Relaxed structures from a DFT study of a single Al adatom on Al(111) under 1.5% of biaxial tension

They can include metastable forms and reference structures, such as a clean host or a free molecule. Learned potentials proposed many of the starting structures, and made any amorphous part.

A clean slab (Al64), relaxed in r2SCAN+rVV10 with the first 32 atoms held:
64
Lattice="11.4533 0 0 5.7266 9.9188 0 0 0 22.4" pbc="T T F"
Al 1.432 0.827 2
Al 4.295 0.827 2
Al 7.158 0.827 2
Al 10.022 0.827 2
Al 2.863 3.306 2
Al 5.727 3.306 2
Al 8.59 3.306 2
Al 11.453 3.306 2
Al 4.295 5.786 2
Al 7.158 5.786 2
Al 10.022 5.786 2
Al 12.885 5.786 2
Al 5.727 8.266 2
Al 8.59 8.266 2
Al 11.453 8.266 2
Al 14.317 8.266 2
Al 2.863 1.653 4.303
Al 5.727 1.653 4.303
Al 8.59 1.653 4.303
Al 11.453 1.653 4.303
Al 4.295 4.133 4.303
Al 7.158 4.133 4.303
Al 10.022 4.133 4.303
Al 12.885 4.133 4.303
Al 5.727 6.613 4.303
Al 8.59 6.613 4.303
Al 11.453 6.613 4.303
Al 14.317 6.613 4.303
Al 7.158 9.092 4.303
Al 10.022 9.092 4.303
Al 12.885 9.092 4.303
Al 15.748 9.092 4.303
Al 0 0 6.541
Al 2.863 0 6.541
Al 5.727 0 6.541
Al 8.59 0 6.541
Al 1.432 2.48 6.541
Al 4.295 2.48 6.541
Al 7.158 2.48 6.541
Al 10.022 2.48 6.541
Al 2.863 4.959 6.541
Al 5.727 4.959 6.541
Al 8.59 4.959 6.541
Al 11.453 4.959 6.541
Al 4.295 7.439 6.541
Al 7.158 7.439 6.541
Al 10.022 7.439 6.541
Al 12.885 7.439 6.541
Al 1.432 0.827 8.823
Al 4.295 0.827 8.823
Al 7.158 0.827 8.823
Al 10.022 0.827 8.823
Al 2.863 3.306 8.823
Al 5.727 3.306 8.823
Al 8.59 3.306 8.823
Al 11.453 3.306 8.823
Al 4.295 5.786 8.823
Al 7.158 5.786 8.823
Al 10.022 5.786 8.823
Al 12.885 5.786 8.823
Al 5.727 8.266 8.823
Al 8.59 8.266 8.823
Al 11.453 8.266 8.823
Al 14.317 8.266 8.823

A clean slab (Al64), relaxed in PBEsol with the first 32 atoms held:
64
Lattice="11.5245 0 0 5.7623 9.9805 0 0 0 22.5393" pbc="T T F"
Al 1.44 0.832 2.012
Al 4.322 0.832 2.012
Al 7.203 0.832 2.012
Al 10.084 0.832 2.012
Al 2.881 3.327 2.012
Al 5.762 3.327 2.012
Al 8.643 3.327 2.012
Al 11.524 3.327 2.012
Al 4.322 5.822 2.012
Al 7.203 5.822 2.012
Al 10.084 5.822 2.012
Al 12.965 5.822 2.012
Al 5.762 8.317 2.012
Al 8.643 8.317 2.012
Al 11.524 8.317 2.012
Al 14.406 8.317 2.012
Al 2.881 1.663 4.33
Al 5.762 1.663 4.33
Al 8.643 1.663 4.33
Al 11.524 1.663 4.33
Al 4.322 4.159 4.33
Al 7.203 4.159 4.33
Al 10.084 4.159 4.33
Al 12.965 4.159 4.33
Al 5.762 6.654 4.33
Al 8.643 6.654 4.33
Al 11.524 6.654 4.33
Al 14.406 6.654 4.33
Al 7.203 9.149 4.33
Al 10.084 9.149 4.33
Al 12.965 9.149 4.33
Al 15.846 9.149 4.33
Al 0 0 6.569
Al 2.881 0 6.569
Al 5.762 0 6.569
Al 8.643 0 6.569
Al 1.44 2.495 6.569
Al 4.322 2.495 6.569
Al 7.203 2.495 6.569
Al 10.084 2.495 6.569
Al 2.881 4.99 6.569
Al 5.762 4.99 6.569
Al 8.643 4.99 6.569
Al 11.524 4.99 6.569
Al 4.322 7.485 6.569
Al 7.203 7.485 6.569
Al 10.084 7.485 6.569
Al 12.965 7.485 6.569
Al 1.44 0.832 8.859
Al 4.322 0.832 8.859
Al 7.203 0.832 8.859
Al 10.084 0.832 8.859
Al 2.881 3.327 8.859
Al 5.762 3.327 8.859
Al 8.643 3.327 8.859
Al 11.524 3.327 8.859
Al 4.322 5.822 8.859
Al 7.203 5.822 8.859
Al 10.084 5.822 8.859
Al 12.965 5.822 8.859
Al 5.762 8.317 8.859
Al 8.643 8.317 8.859
Al 11.524 8.317 8.859
Al 14.406 8.317 8.859

A clean slab (Al64), relaxed in RPBE with the first 32 atoms held:
64
Lattice="11.6718 0 0 5.8359 10.1081 0 0 0 22.8274" pbc="T T F"
Al 1.459 0.842 2.038
Al 4.377 0.842 2.038
Al 7.295 0.842 2.038
Al 10.213 0.842 2.038
Al 2.918 3.369 2.038
Al 5.836 3.369 2.038
Al 8.754 3.369 2.038
Al 11.672 3.369 2.038
Al 4.377 5.896 2.038
Al 7.295 5.896 2.038
Al 10.213 5.896 2.038
Al 13.131 5.896 2.038
Al 5.836 8.423 2.038
Al 8.754 8.423 2.038
Al 11.672 8.423 2.038
Al 14.59 8.423 2.038
Al 2.918 1.685 4.385
Al 5.836 1.685 4.385
Al 8.754 1.685 4.385
Al 11.672 1.685 4.385
Al 4.377 4.212 4.385
Al 7.295 4.212 4.385
Al 10.213 4.212 4.385
Al 13.131 4.212 4.385
Al 5.836 6.739 4.385
Al 8.754 6.739 4.385
Al 11.672 6.739 4.385
Al 14.59 6.739 4.385
Al 7.295 9.266 4.385
Al 10.213 9.266 4.385
Al 13.131 9.266 4.385
Al 16.049 9.266 4.385
Al 0 0 6.646
Al 2.918 0 6.646
Al 5.836 0 6.646
Al 8.754 0 6.646
Al 1.459 2.527 6.646
Al 4.377 2.527 6.646
Al 7.295 2.527 6.646
Al 10.213 2.527 6.646
Al 2.918 5.054 6.646
Al 5.836 5.054 6.646
Al 8.754 5.054 6.646
Al 11.672 5.054 6.646
Al 4.377 7.581 6.646
Al 7.295 7.581 6.646
Al 10.213 7.581 6.646
Al 13.131 7.581 6.646
Al 1.459 0.842 8.963
Al 4.377 0.842 8.963
Al 7.295 0.842 8.963
Al 10.213 0.842 8.963
Al 2.918 3.369 8.963
Al 5.836 3.369 8.963
Al 8.754 3.369 8.963
Al 11.672 3.369 8.963
Al 4.377 5.896 8.963
Al 7.295 5.896 8.963
Al 10.213 5.896 8.963
Al 13.131 5.896 8.963
Al 5.836 8.423 8.963
Al 8.754 8.423 8.963
Al 11.672 8.423 8.963
Al 14.59 8.423 8.963
